Relaxed crystal structures

Zr48Be (P-31m), no spin, relaxed in r2SCAN:
{"group": "P-31m", "cell": {"a": 11.269, "c": 10.375}, "sites": [["Be", "1a", 0, 0, 0], ["Zr", "6k", 0.1773, 0, 0.1407], ["Zr", "6k", 0.6684, 0, 0.1232], ["Zr", "12l", 0.1656, 0.5019, 0.1263], ["Zr", "6k", 0.1679, 0, 0.624], ["Zr", "6k", 0.66, 0, 0.6195], ["Zr", "12l", 0.1685, 0.4998, 0.6269]]}

Zr3O (P6322), no spin, relaxed in r2SCAN:
{"group": "P6_322", "cell": {"a": 5.651, "c": 5.197}, "sites": [["Zr", "6g", 0.3399, 0, 0], ["O", "2c", "1/3", "2/3", 0.25]]}

ZrTiN (Pmmn), relaxed in revTPSS:
{"group": "Pmmn", "origin": 2, "cell": {"a": 3.175, "b": 4.123, "c": 6.544}, "sites": [["Zr", "2a", 0.25, 0.25, 0.1409], ["Ti", "2a", 0.25, 0.25, 0.5966], ["N", "2b", 0.25, 0.75, 0.6164]]}
